Relaxed point defects in Ag6GeSO8 (I41/amd)

Each is one defect in a periodic cell, named by the atoms that it adds and removes. Nearby atoms may have rearranged, and its site needn't be the most stable one. Unless it was free, the lattice is the bulk crystal's, which may come from another functional.

Ga in place of one Ge atom (Ag60GaGe9O80S10, charge -1), relaxed in r2SCAN:
160
Lattice="10.4715 3.4905 -9.1498 -3.4905 10.4715 -9.1498 10.4715 3.4905 9.1498" pbc="T T T"
Ge 6.988 12.232 -16.016
O 6.988 13.703 -15.017
Ag 5.241 10.761 -13.728
Ag 8.731 10.753 -13.723
Ag 8.731 13.684 -13.719
O 3.491 10.747 -12.441
O 10.475 10.733 -12.435
O 10.48 13.675 -12.423
O 8.164 8.727 -12.315
O 12.748 15.708 -12.287
Ag 6.987 12.214 -11.758
S 6.948 8.725 -11.469
Ge 3.492 12.215 -11.438
Ge 10.478 12.2 -11.426
S 13.961 15.709 -11.436
Ag 10.474 8.728 -11.064
O 6.94 7.51 -10.623
O 6.943 9.936 -10.618
O 13.963 14.495 -10.586
O 2.023 12.216 -10.435
O 4.962 12.215 -10.437
O 9.005 12.193 -10.429
O 11.954 12.195 -10.433
Ag 4.958 6.978 -9.158
Ag 9 7.012 -9.147
Ag 11.947 7.012 -9.146
Ag 9.001 10.442 -9.146
Ag 11.946 10.441 -9.148
Ag -2.019 10.503 -9.13
Ag 2.037 10.465 -9.147
Ag 4.963 10.464 -9.147
Ag 9.002 13.933 -9.129
Ag 11.939 13.938 -9.142
O -2.011 8.735 -7.865
O 2.036 8.714 -7.857
O 4.98 8.717 -7.854
O 8.938 8.728 -7.891
O 12.011 8.725 -7.89
O 15.99 15.721 -7.869
O 6.944 3.977 -7.718
O 6.944 6.399 -7.728
O 0.04 10.958 -7.705
O 6.939 11.056 -7.719
O 14.001 11.056 -7.732
O 6.944 13.478 -7.701
O 13.999 13.478 -7.715
Ag 3.486 5.226 -7.193
Ag 10.471 5.286 -7.177
Ag 3.49 12.216 -7.186
Ag 10.47 12.162 -7.173
S 6.945 5.197 -6.87
Ge 3.508 8.716 -6.857
Ga 10.475 8.725 -6.862
S 6.942 12.256 -6.858
S 14 12.256 -6.871
Ag 7.036 8.725 -6.551
Ag 0.008 8.722 -6.535
Ag 13.912 8.729 -6.55
Ag 13.96 15.709 -6.538
O 1.213 5.235 -6.013
O 5.723 5.197 -6.026
O 8.146 5.192 -6.01
O 12.802 5.196 -6
O 5.721 12.255 -6.012
O 8.144 12.256 -5.999
O 12.799 12.258 -6.011
O 15.221 12.254 -6.026
O 3.497 7.243 -5.859
O 3.506 10.184 -5.854
O 10.463 14.219 -5.87
O 17.463 14.25 -5.868
O 10.472 7.187 -5.834
O 10.472 10.26 -5.83
Ag 5.232 3.2 -4.578
Ag 8.733 3.215 -4.576
Ag 12.185 7.25 -4.577
Ag 1.748 7.254 -4.575
Ag 5.265 7.258 -4.595
Ag 8.759 7.254 -4.579
Ag 15.683 7.258 -4.584
Ag 1.757 10.184 -4.563
Ag 5.262 10.196 -4.583
Ag 8.754 10.201 -4.577
Ag 12.187 10.196 -4.58
Ag 15.679 10.196 -4.595
Ag 8.725 14.242 -4.567
Ag 12.208 14.235 -4.576
O -0.001 3.235 -3.282
O 6.981 3.214 -3.289
O 13.939 7.245 -3.296
O 7.008 7.262 -3.299
O 7.003 10.212 -3.291
O 13.937 10.196 -3.298
O 2.311 5.236 -3.165
O 4.736 5.235 -3.178
O 16.21 12.217 -3.178
O 9.257 5.196 -3.1
O 11.684 5.192 -3.098
O 4.702 12.221 -3.137
O 9.258 12.26 -3.099
O 11.685 12.255 -3.102
Ag 10.472 8.724 -2.66
Ag 3.491 1.745 -2.609
Ag 3.501 8.72 -2.615
Ag 17.444 8.731 -2.612
S 3.526 5.235 -2.32
Ge 7.002 8.735 -2.3
Ge 13.941 8.722 -2.302
S 10.472 12.25 -2.252
S 10.47 5.199 -2.25
Ag 6.984 5.242 -1.97
Ag 13.957 5.228 -1.96
Ag 6.987 12.23 -1.96
Ag 13.96 12.213 -1.967
O 3.532 4.022 -1.472
O 3.534 6.448 -1.47
O 10.468 3.989 -1.393
O 10.469 6.414 -1.403
O 17.45 6.45 -1.434
O 10.472 11.034 -1.407
O 10.474 13.459 -1.393
O 1.472 1.772 -1.28
O 5.526 8.733 -1.304
O 8.469 8.731 -1.292
O 12.474 8.722 -1.295
O 15.416 8.72 -1.305
O 19.464 8.749 -1.282
Ag 5.512 3.498 0.002
Ag 8.436 3.494 0.002
Ag 5.516 6.984 -0.008
Ag 8.446 6.988 0
Ag 12.486 6.979 -0.002
Ag 15.418 6.972 -0.012
Ag 19.474 7.004 0.006
Ag 5.522 10.482 -0.012
Ag 8.454 10.476 -0.002
Ag 12.497 10.463 0
O 5.496 5.244 1.296
O 8.44 5.246 1.293
O 12.48 5.231 1.285
O 15.422 5.223 1.28
O 3.536 2.909 1.433
O 10.469 7.517 1.435
O 10.474 9.942 1.437
Ag 6.987 8.732 1.957
S 3.532 1.707 2.291
Ge 6.968 5.243 2.293
Ge 13.953 5.221 2.283
S 10.472 8.729 2.286
Ag 10.464 5.243 2.619
O 4.753 1.706 3.137
O 9.259 8.731 3.137
O 6.969 3.774 3.296
O 6.977 6.715 3.293
O 13.952 6.691 3.284
Ag 8.715 3.78 4.59
Ag 8.728 6.71 4.575
Ag 12.211 6.703 4.576
O 10.466 3.785 5.877
Ge 10.469 5.259 6.875

Ga in place of one Ge atom (Ag60GaGe9O80S10, atomic moments summing to 1 μB), relaxed in r2SCAN:
160
Lattice="10.4715 3.4905 -9.1498 -3.4905 10.4715 -9.1498 10.4715 3.4905 9.1498" pbc="T T T"
Ge 6.98 12.221 -16.012
O 6.984 13.688 -15.008
Ag 5.239 10.749 -13.727
Ag 8.727 10.749 -13.725
Ag 8.731 13.685 -13.718
O 3.49 10.746 -12.443
O 10.471 10.741 -12.437
O 10.474 13.679 -12.416
O 8.185 8.725 -12.297
O 12.748 15.712 -12.284
Ag 6.986 12.213 -11.759
S 6.972 8.724 -11.447
Ge 3.492 12.216 -11.439
Ge 10.473 12.203 -11.423
S 13.962 15.709 -11.433
Ag 10.472 8.73 -11.082
O 6.97 7.51 -10.597
O 6.97 9.937 -10.595
O 13.959 14.494 -10.584
O 2.022 12.216 -10.437
O 4.963 12.215 -10.44
O 9.005 12.192 -10.414
O 11.943 12.194 -10.416
Ag 4.96 6.979 -9.159
Ag 2.027 10.466 -9.152
Ag 9.009 6.999 -9.134
Ag 11.936 7.002 -9.139
Ag -2.022 10.486 -9.14
Ag 4.963 10.469 -9.15
Ag 9.01 10.45 -9.138
Ag 11.935 10.454 -9.137
Ag 9.004 13.949 -9.136
Ag 11.937 13.953 -9.144
O -2.021 8.729 -7.865
O 2.023 8.721 -7.859
O 4.966 8.722 -7.862
O 8.953 8.726 -7.909
O 11.993 8.726 -7.912
O 15.982 15.709 -7.866
O 6.965 3.999 -7.715
O 6.965 6.422 -7.724
O 0.014 10.98 -7.711
O 6.966 11.032 -7.721
O 13.979 11.031 -7.727
O 6.969 13.456 -7.709
O 13.977 13.455 -7.715
Ag 3.488 5.234 -7.19
Ag 10.472 5.274 -7.163
Ag 3.491 12.215 -7.188
Ag 10.472 12.172 -7.16
S 6.963 5.216 -6.867
Ge 3.497 8.722 -6.86
Ga 10.475 8.723 -6.861
S 6.965 12.238 -6.862
S 13.981 12.237 -6.868
Ag 7.023 8.728 -6.561
Ag 13.921 8.728 -6.562
Ag 0.001 8.724 -6.538
Ag 13.96 15.709 -6.534
O 1.213 5.236 -6.012
O 5.746 5.22 -6.019
O 8.169 5.215 -6.008
O 12.774 5.214 -6.004
O 5.748 12.235 -6.014
O 8.171 12.237 -6.004
O 12.775 12.236 -6.01
O 15.198 12.232 -6.021
O 3.491 7.25 -5.86
O 3.495 10.191 -5.856
O 10.469 14.234 -5.861
O 17.455 14.237 -5.866
O 10.471 7.202 -5.815
O 10.472 10.243 -5.812
Ag 5.235 3.211 -4.575
Ag 8.728 3.214 -4.574
Ag 1.745 7.257 -4.574
Ag 5.249 7.26 -4.584
Ag 8.747 7.262 -4.587
Ag 12.197 7.261 -4.587
Ag 15.697 7.258 -4.582
Ag 1.747 10.192 -4.565
Ag 5.25 10.196 -4.582
Ag 8.745 10.19 -4.585
Ag 12.199 10.19 -4.587
Ag 15.694 10.193 -4.585
Ag 8.724 14.24 -4.567
Ag 12.212 14.236 -4.575
O 0.002 3.228 -3.284
O 6.982 3.216 -3.289
O 7.007 7.263 -3.309
O 13.938 7.256 -3.308
O 7.005 10.202 -3.303
O 13.937 10.195 -3.307
O 2.289 5.238 -3.146
O 4.717 5.239 -3.148
O 9.26 5.221 -3.124
O 11.686 5.221 -3.124
O 4.704 12.216 -3.135
O 9.256 12.232 -3.126
O 11.682 12.231 -3.126
O 16.229 12.214 -3.149
Ag 3.491 1.748 -2.609
Ag 3.492 8.723 -2.611
Ag 10.472 8.726 -2.643
Ag 17.454 8.729 -2.609
S 3.503 5.237 -2.296
S 10.473 5.222 -2.273
Ge 6.999 8.731 -2.3
Ge 13.944 8.725 -2.302
S 10.469 12.229 -2.275
Ag 6.985 5.242 -1.969
Ag 13.96 5.237 -1.962
Ag 6.985 12.221 -1.961
Ag 13.959 12.213 -1.968
O 3.505 4.023 -1.446
O 10.474 4.008 -1.423
O 10.472 6.435 -1.423
O 3.505 6.45 -1.445
O 17.455 6.45 -1.432
O 10.469 11.015 -1.427
O 10.469 13.443 -1.423
O 1.471 1.771 -1.267
O 5.523 8.73 -1.306
O 8.462 8.729 -1.288
O 12.482 8.724 -1.288
O 15.421 8.724 -1.308
O 19.477 8.751 -1.264
Ag 5.514 3.493 0.002
Ag 8.446 3.493 -0.003
Ag 5.513 6.984 -0.007
Ag 8.449 6.984 0.001
Ag 12.491 6.981 0
Ag 15.426 6.983 -0.008
Ag 19.476 6.991 0.007
Ag 5.515 10.471 -0.006
Ag 8.45 10.474 -0.002
Ag 12.494 10.468 0.001
O 5.508 5.24 1.289
O 8.45 5.239 1.289
O 12.489 5.236 1.287
O 15.429 5.235 1.282
O 3.508 2.932 1.431
O 10.471 7.516 1.434
O 10.471 9.941 1.435
Ag 6.986 8.724 1.961
S 3.509 1.724 2.287
Ge 6.978 5.237 2.29
Ge 13.961 5.231 2.287
S 10.471 8.728 2.286
Ag 10.469 5.24 2.614
O 4.726 1.726 3.135
O 9.259 8.728 3.138
O 6.98 3.766 3.292
O 6.982 6.707 3.293
O 13.96 6.704 3.288
Ag 8.725 3.772 4.586
Ag 8.729 6.706 4.576
Ag 12.216 6.707 4.575
O 10.47 3.78 5.882
Ge 10.474 5.256 6.877

Nb in place of one S atom (Ag24Ge4NbO32S3, charge +1), loosely relaxed in r2SCAN:
64
Lattice="-6.981 -6.981 0 6.981 -6.981 0 3.4905 -3.4905 9.1498" pbc="T T T"
Ag -1.501 -10.505 0.017
Ag -1.492 -6.957 0.012
Ag 5.536 -7.004 0.001
Ag -5.471 -6.943 0.011
Ag 1.49 -3.515 0.006
O -1.49 -8.735 1.273
O 1.437 -8.732 1.259
O 5.522 -8.715 1.284
O 1.47 -1.737 1.263
O 3.534 -10.998 1.392
O 3.435 -6.455 1.4
O -3.45 -6.452 1.485
O 3.435 -4.022 1.488
Ag -0.009 -12.218 1.959
Ag -0.008 -5.237 1.983
S 3.502 -12.188 2.283
Ge -0.026 -8.742 2.283
S 3.459 -5.265 2.29
Ge 0.019 -1.731 2.289
Ag -3.498 -8.728 2.619
Ag 3.482 -8.722 2.588
O 2.257 -12.16 3.078
O 4.701 -5.289 3.093
O 2.268 -5.291 3.176
O -2.291 -5.181 3.175
O -0.002 -10.201 3.3
O -0.007 -7.271 3.292
O 6.996 -7.255 3.308
O 0.01 -3.206 3.293
Ag 1.773 -14.213 4.571
Ag -1.767 -10.224 4.57
Ag 1.761 -10.202 4.569
Ag 5.262 -10.165 4.579
Ag -1.731 -7.269 4.577
Ag 1.713 -7.285 4.584
Ag 5.226 -7.24 4.579
Ag 1.73 -3.197 4.575
O 3.52 -14.255 5.835
O -1.54 -12.22 5.832
O 1.536 -12.213 5.782
O -3.528 -10.166 5.83
O 3.517 -10.164 5.824
O 3.451 -7.283 5.825
O 5.776 -12.213 6.01
O 1.22 -5.235 5.997
Ag 0.014 -8.737 6.57
Ag 6.988 -8.712 6.571
Nb 0.014 -12.218 6.86
Ge -3.483 -8.724 6.863
Ge 3.496 -8.722 6.863
S 0.012 -5.233 6.857
Ag 3.466 -12.209 7.147
Ag 3.516 -5.235 7.16
O 6.997 -11.002 7.712
O 0.016 -6.445 7.712
O 2.061 -15.749 7.908
O 0.016 -13.761 7.908
O 0.024 -10.673 7.905
O 4.944 -8.771 7.891
O -2.028 -8.684 7.882
O 2.064 -8.682 7.915
Ag 4.944 -13.948 9.141
Ag 4.926 -10.497 9.138
Ag 2.052 -6.94 9.143

Ti in place of one Ge atom (Ag24Ge3O32S4Ti), loosely relaxed in r2SCAN:
64
Lattice="-6.981 -6.981 0 6.981 -6.981 0 3.4905 -3.4905 9.1498" pbc="T T T"
Ag 5.512 -6.982 0.005
Ag -1.467 -3.49 0.002
O -1.526 -8.723 1.241
O 1.523 -8.727 1.242
O 5.504 -8.727 1.293
O 1.467 -1.747 1.283
O 3.492 -11.009 1.435
O -3.497 -6.452 1.438
O 3.491 -6.448 1.435
O 3.491 -4.025 1.435
Ag 0.001 -12.211 1.969
Ag 0.004 -5.246 1.966
Ti -0.001 -8.727 2.287
S -3.492 -5.239 2.289
S 3.491 -5.237 2.287
Ge -0.002 -1.748 2.286
Ag -3.484 -8.728 2.605
Ag 3.481 -8.727 2.605
O 2.278 -12.217 3.141
O -2.279 -5.24 3.139
O 2.279 -5.235 3.137
O 4.702 -5.239 3.14
O -0.002 -10.253 3.331
O 6.984 -7.259 3.286
O 0.004 -7.204 3.334
O 0.002 -3.223 3.282
Ag 1.745 -14.241 4.575
Ag -1.749 -10.203 4.575
Ag 1.75 -10.202 4.571
Ag 5.237 -10.195 4.57
Ag 1.75 -7.252 4.577
Ag 5.234 -7.259 4.572
Ag -1.746 -7.249 4.578
Ag 1.749 -3.212 4.568
O 3.49 -14.232 5.865
O -3.491 -10.192 5.862
O 3.492 -10.194 5.859
O 3.488 -7.251 5.866
O -1.218 -12.22 6.011
O 1.209 -12.216 6.008
O 5.773 -12.212 6.014
O 1.219 -5.228 6.011
Ag 0.004 -8.725 6.55
Ag 6.986 -8.726 6.533
S -0.003 -12.218 6.859
Ge -3.487 -8.724 6.863
Ge 3.496 -8.726 6.861
S 0.007 -5.231 6.862
Ag 3.49 -12.214 7.174
Ag 3.488 -5.233 7.191
O -0.001 -13.432 7.71
O -0.004 -11.005 7.71
O 6.989 -11.001 7.714
O 0.009 -6.447 7.71
O 2.025 -15.709 7.865
O -2.013 -8.725 7.859
O 2.028 -8.73 7.865
O 4.971 -8.728 7.855
Ag 2.013 -13.961 9.146
Ag 4.969 -13.966 9.149
Ag -2.022 -10.472 9.148
Ag 2.014 -10.469 9.148
Ag 4.97 -10.468 9.148
Ag 4.961 -6.985 9.148

Sc in place of one Ge atom (Ag24Ge3O32S4Sc, charge -1), loosely relaxed in r2SCAN:
64
Lattice="-6.981 -6.981 0 6.981 -6.981 0 3.4905 -3.4905 9.1498" pbc="T T T"
Ag -5.51 -6.972 0.009
Ag 5.523 -6.971 0.017
Ag -1.469 -3.496 0.009
Ag 1.463 -3.509 0.015
O -1.656 -8.724 1.164
O 1.648 -8.727 1.165
O 5.505 -8.726 1.295
O 1.465 -1.748 1.286
O 3.498 -11.012 1.433
O -3.505 -6.447 1.435
O 3.499 -6.445 1.431
O 3.489 -4.028 1.431
Ag 0.002 -12.181 1.97
Ag 0.003 -5.275 1.966
Sc -0.004 -8.726 2.287
S -3.493 -5.238 2.288
S 3.493 -5.237 2.285
Ge -0.002 -1.748 2.288
Ag -3.454 -8.729 2.605
Ag 3.45 -8.73 2.605
O 2.282 -12.221 3.144
O -2.284 -5.235 3.14
O 2.285 -5.227 3.139
O 4.701 -5.244 3.139
O 6.984 -7.262 3.289
O 0.001 -3.222 3.284
O -0.003 -10.38 3.409
O 0.005 -7.075 3.409
Ag 1.758 -14.24 4.565
Ag -1.734 -10.201 4.595
Ag 1.729 -10.207 4.597
Ag 5.225 -10.197 4.561
Ag 1.737 -7.255 4.593
Ag 5.219 -7.268 4.558
Ag -1.726 -7.243 4.601
Ag 1.765 -3.202 4.552
O 3.497 -14.218 5.867
O -3.484 -10.181 5.865
O 3.484 -10.207 5.863
O 3.482 -7.262 5.869
O -1.248 -12.264 6.007
O 1.182 -12.26 6.023
O 5.802 -12.168 6.024
O 1.251 -5.184 6.004
Ag 0.002 -8.724 6.499
Ag 6.986 -8.727 6.527
S -0.037 -12.252 6.86
Ge -3.473 -8.71 6.863
Ge 3.482 -8.737 6.863
S 0.041 -5.197 6.859
Ag 3.489 -12.215 7.226
Ag 3.489 -5.233 7.196
O -0.045 -13.465 7.713
O -0.047 -11.034 7.699
O 7.034 -10.968 7.714
O 0.053 -6.418 7.695
O 2.038 -15.704 7.863
O -1.999 -8.719 7.858
O 2.012 -8.734 7.864
O 4.957 -8.736 7.855
Ag 2.016 -13.947 9.127
Ag 4.975 -13.947 9.125
Ag 2.005 -10.487 9.125
Ag 4.966 -10.486 9.128

Sc in place of one Ge atom (Ag24Ge3O32S4Sc, charge +1), loosely relaxed in r2SCAN:
64
Lattice="-6.981 -6.981 0 6.981 -6.981 0 3.4905 -3.4905 9.1498" pbc="T T T"
Ag -5.515 -6.981 0
Ag 5.519 -6.985 0.007
Ag -1.466 -3.484 0.004
Ag 1.465 -3.501 0.003
O -1.637 -8.728 1.118
O 1.616 -8.725 1.114
O 5.504 -8.726 1.284
O 1.452 -1.747 1.262
O 3.481 -11.01 1.425
O -3.509 -6.449 1.431
O 3.479 -6.446 1.426
O 3.477 -4.026 1.429
Ag -0.012 -12.185 1.995
Ag -0.007 -5.271 1.994
S 3.479 -12.218 2.284
Sc -0.008 -8.729 2.289
Ge 6.976 -8.729 2.286
S 3.479 -5.237 2.284
Ag -3.465 -8.731 2.581
Ag 3.45 -8.726 2.582
O 2.273 -12.216 3.145
O -2.289 -5.234 3.136
O 2.271 -5.235 3.143
O 4.69 -5.241 3.137
O 6.984 -7.263 3.294
O 0.004 -3.215 3.294
O -0.002 -10.356 3.454
O 0.003 -7.102 3.456
Ag 1.748 -14.242 4.569
Ag -1.743 -10.212 4.601
Ag 1.739 -10.209 4.593
Ag 5.234 -10.193 4.564
Ag 5.234 -7.264 4.569
Ag -1.742 -7.235 4.594
Ag 1.744 -7.249 4.594
Ag 1.758 -3.205 4.559
O 3.478 -10.191 5.841
O 3.499 -14.234 5.85
O -3.484 -10.18 5.855
O 3.478 -7.268 5.85
O -1.218 -12.241 6.014
O 1.215 -12.235 6.022
O 5.792 -12.192 6.016
O 1.243 -5.213 6.002
Ag 0.007 -8.717 6.533
Ag 6.993 -8.729 6.533
S -0.003 -12.231 6.865
Ge -3.477 -8.716 6.866
Ge 3.49 -8.733 6.863
S 0.032 -5.219 6.856
Ag 3.508 -12.212 7.193
Ag 3.497 -5.236 7.186
O -0.007 -13.444 7.721
O -0.012 -11.011 7.708
O 7.02 -10.986 7.71
O 0.035 -6.439 7.7
O 2.048 -15.699 7.893
O -2.012 -8.715 7.884
O 2.039 -8.738 7.896
O 4.961 -8.739 7.87
Ag 2.011 -13.954 9.126
Ag 4.978 -13.957 9.131
Ag 2.004 -10.481 9.132
Ag 4.977 -10.473 9.126

Sc in place of one Ge atom (Ag24Ge3O32S4Sc, atomic moments summing to 1 μB), loosely relaxed in r2SCAN:
64
Lattice="-6.981 -6.981 0 6.981 -6.981 0 3.4905 -3.4905 9.1498" pbc="T T T"
Ag -5.513 -6.978 0.003
Ag 5.523 -6.978 0.011
Ag -1.467 -3.49 0.005
Ag 1.462 -3.505 0.008
O -1.647 -8.727 1.141
O 1.632 -8.725 1.138
O 5.506 -8.726 1.29
O 1.46 -1.749 1.277
O 3.49 -11.01 1.428
O -3.505 -6.447 1.431
O 3.489 -6.447 1.429
O 3.486 -4.029 1.429
Ag -0.005 -12.191 1.981
Ag -0.001 -5.266 1.979
S 3.484 -12.218 2.285
Sc -0.006 -8.728 2.288
S 3.489 -5.238 2.284
Ge -0.003 -1.748 2.288
Ag -3.466 -8.731 2.596
Ag 3.457 -8.727 2.594
O 2.276 -12.218 3.141
O -2.287 -5.234 3.137
O 2.281 -5.233 3.141
O 4.699 -5.244 3.137
O 6.984 -7.263 3.293
O 0.003 -3.219 3.289
O -0.002 -10.369 3.43
O 0.004 -7.087 3.43
Ag 1.754 -14.241 4.568
Ag -1.738 -10.207 4.596
Ag 1.734 -10.211 4.592
Ag 5.23 -10.195 4.564
Ag 1.741 -7.25 4.589
Ag 5.226 -7.269 4.566
Ag -1.736 -7.235 4.593
Ag 1.763 -3.202 4.557
O 3.503 -14.222 5.86
O -3.479 -10.177 5.862
O 3.476 -10.202 5.852
O 3.475 -7.268 5.86
O -1.236 -12.255 6.013
O 1.196 -12.249 6.024
O 5.797 -12.179 6.02
O 1.247 -5.198 6.003
Ag 0.004 -8.719 6.515
Ag 6.99 -8.728 6.53
S -0.022 -12.244 6.864
Ge -3.472 -8.71 6.865
Ge 3.482 -8.738 6.862
S 0.036 -5.206 6.858
Ag 3.497 -12.213 7.21
Ag 3.492 -5.234 7.192
O -0.027 -13.457 7.718
O -0.031 -11.025 7.705
O 7.027 -10.975 7.712
O 0.043 -6.426 7.698
O 2.047 -15.696 7.878
O -2.003 -8.712 7.871
O 2.021 -8.741 7.878
O 4.954 -8.742 7.862
Ag 2.012 -13.952 9.131
Ag 4.979 -13.953 9.13
Ag 2.001 -10.482 9.132
Ag 4.972 -10.477 9.13

V in place of one Ge atom (Ag24Ge3O32S4V, charge +1), loosely relaxed in r2SCAN:
64
Lattice="-6.981 -6.981 0 6.981 -6.981 0 3.4905 -3.4905 9.1498" pbc="T T T"
Ag -1.491 -10.494 0.01
Ag 1.483 -10.504 0.019
Ag -1.478 -6.952 0.018
Ag 1.494 -6.952 0.013
O -1.431 -8.724 1.279
O 1.432 -8.728 1.282
O 5.502 -8.728 1.293
O 1.467 -1.746 1.281
O 3.488 -11.006 1.437
O -3.489 -6.458 1.441
O 3.487 -6.453 1.439
O 3.496 -4.019 1.439
Ag 0 -12.258 1.949
Ag 0.004 -5.199 1.946
V 0 -8.728 2.287
S -3.491 -5.24 2.288
S 3.49 -5.236 2.288
Ge -0.002 -1.748 2.285
Ag -3.532 -8.727 2.623
Ag 3.528 -8.729 2.625
O 2.274 -12.215 3.137
O -2.274 -5.244 3.137
O 2.273 -5.239 3.135
O 4.706 -5.234 3.138
O -0.001 -10.163 3.292
O 0.001 -7.297 3.295
O 6.985 -7.258 3.286
O 0.002 -3.224 3.282
Ag 1.735 -14.241 4.585
Ag -1.772 -10.216 4.56
Ag 1.778 -10.203 4.553
Ag 5.251 -10.195 4.581
Ag -1.775 -7.245 4.559
Ag 1.773 -7.238 4.562
Ag 5.252 -7.247 4.587
Ag 1.73 -3.22 4.585
O 3.478 -14.245 5.869
O -3.504 -10.206 5.86
O 3.504 -10.178 5.861
O 3.5 -7.235 5.865
O 5.746 -12.252 6.003
O -1.19 -12.18 6.016
O 1.235 -12.177 5.995
O 1.191 -5.266 6.017
Ag 6.986 -8.725 6.533
Ag 0.004 -8.724 6.594
S 0.028 -12.187 6.858
Ge -3.503 -8.739 6.864
Ge 3.512 -8.708 6.862
S -0.025 -5.263 6.863
Ag 3.49 -12.213 7.129
Ag 3.486 -5.232 7.189
O 0.038 -13.404 7.704
O 0.038 -10.978 7.72
O 6.947 -11.031 7.713
O -0.032 -6.475 7.721
O 2.009 -15.721 7.865
O -2.029 -8.739 7.858
O 2.043 -8.718 7.864
O 4.987 -8.714 7.855
Ag -2.022 -10.485 9.136
Ag 8.992 -10.489 9.139
Ag 2.023 -6.97 9.142
Ag 4.971 -6.966 9.131

V in place of one Ge atom (Ag24Ge3O32S4V, charge -1), loosely relaxed in r2SCAN:
64
Lattice="-6.981 -6.981 0 6.981 -6.981 0 3.4905 -3.4905 9.1498" pbc="T T T"
Ag -1.464 -10.478 0.005
Ag 1.465 -10.493 0
Ag -1.451 -6.961 0.006
O -1.442 -8.725 1.329
O 1.454 -8.731 1.315
O 5.489 -8.728 1.316
O 1.491 -1.74 1.317
O 3.489 -11.009 1.431
O -3.485 -6.454 1.434
O 3.485 -6.451 1.433
O 3.498 -4.025 1.433
Ag 0.002 -12.247 1.901
Ag 0.004 -5.209 1.89
V 0.009 -8.729 2.305
S -3.491 -5.24 2.284
S 3.491 -5.238 2.284
Ge -0.001 -1.748 2.287
Ag -3.525 -8.727 2.672
Ag 3.521 -8.728 2.671
O 2.276 -12.214 3.132
O -2.28 -5.244 3.137
O 2.28 -5.241 3.135
O 4.705 -5.234 3.133
O -0.004 -10.182 3.285
O -0.007 -7.275 3.28
O 6.984 -7.245 3.269
O -0.003 -3.241 3.259
Ag 1.729 -14.241 4.592
Ag -1.776 -10.199 4.572
Ag 1.78 -10.178 4.565
Ag 5.251 -10.195 4.583
Ag -1.784 -7.262 4.571
Ag 1.768 -7.263 4.57
Ag 5.262 -7.249 4.593
Ag 1.719 -3.22 4.585
O 3.461 -14.221 5.902
O -3.52 -10.22 5.879
O 3.518 -10.201 5.888
O 3.517 -7.222 5.878
O 5.761 -12.255 5.98
O -1.194 -12.175 6.02
O 1.221 -12.169 5.981
O 1.196 -5.275 6.009
Ag 0.001 -8.727 6.522
Ag 6.982 -8.726 6.506
S -0.022 -5.262 6.849
Ge 3.472 -15.719 6.867
S 0.028 -12.187 6.856
Ge 3.51 -8.709 6.861
Ag 3.493 -12.211 7.223
Ag 3.49 -5.235 7.235
O 0.044 -13.41 7.693
O 0.041 -10.993 7.733
O 6.949 -11.023 7.689
O -0.034 -6.46 7.722
O -2.011 -8.749 7.828
O 2.011 -8.709 7.823
O 4.993 -8.704 7.844
O 1.991 -15.729 7.854
Ag -2.021 -10.486 9.136
Ag 4.965 -10.465 9.143
Ag 8.993 -10.498 9.136
Ag 2.023 -6.967 9.132
Ag 4.971 -6.953 9.131

V in place of one Ge atom (Ag24Ge3O32S4V, atomic moments summing to 0.8 μB), loosely relaxed in r2SCAN:
64
Lattice="-6.981 -6.981 0 6.981 -6.981 0 3.4905 -3.4905 9.1498" pbc="T T T"
Ag -1.481 -10.485 0.003
Ag 1.468 -10.498 0.007
Ag -1.467 -6.957 0.008
Ag 1.479 -6.96 0.001
O -1.447 -8.723 1.301
O 1.436 -8.729 1.294
O 5.492 -8.727 1.301
O 1.475 -1.743 1.294
O 3.484 -11.002 1.433
O -3.492 -6.451 1.433
O 3.481 -6.454 1.435
O 3.491 -4.024 1.431
Ag -0.003 -12.251 1.922
Ag 0.001 -5.205 1.913
V -0.004 -8.728 2.293
S -3.496 -5.237 2.283
S 3.485 -5.237 2.283
Ge -0.004 -1.747 2.283
Ag -3.532 -8.726 2.643
Ag 3.519 -8.727 2.647
O 2.27 -12.21 3.131
O -2.282 -5.242 3.134
O 2.272 -5.241 3.133
O 4.7 -5.234 3.132
O -0.01 -10.172 3.286
O -0.008 -7.284 3.285
O 6.981 -7.251 3.275
O -0.004 -3.232 3.267
Ag 1.729 -14.239 4.585
Ag -1.78 -10.206 4.563
Ag 1.773 -10.188 4.555
Ag 5.249 -10.195 4.579
Ag -1.785 -7.253 4.562
Ag 1.763 -7.25 4.564
Ag 5.252 -7.246 4.586
Ag 1.72 -3.22 4.581
O 3.465 -14.232 5.882
O -3.518 -10.213 5.867
O 3.508 -10.188 5.869
O 3.502 -7.228 5.867
O 5.747 -12.254 5.99
O -1.196 -12.175 6.014
O 1.224 -12.169 5.982
O 1.186 -5.271 6.011
Ag 6.98 -8.724 6.515
Ag -0.001 -8.724 6.552
Ge 3.469 -15.719 6.862
S 0.024 -12.183 6.852
Ge 3.508 -8.708 6.857
S -0.03 -5.264 6.855
Ag 3.486 -12.209 7.178
Ag 3.482 -5.233 7.21
O 0.039 -13.402 7.694
O 0.037 -10.98 7.72
O 6.941 -11.031 7.702
O -0.04 -6.472 7.717
O -2.026 -8.744 7.84
O 2.026 -8.713 7.842
O 4.989 -8.707 7.842
O 1.994 -15.725 7.856
Ag -2.025 -10.485 9.132
Ag 8.988 -10.492 9.135
Ag 2.019 -6.968 9.134
Ag 4.968 -6.96 9.127
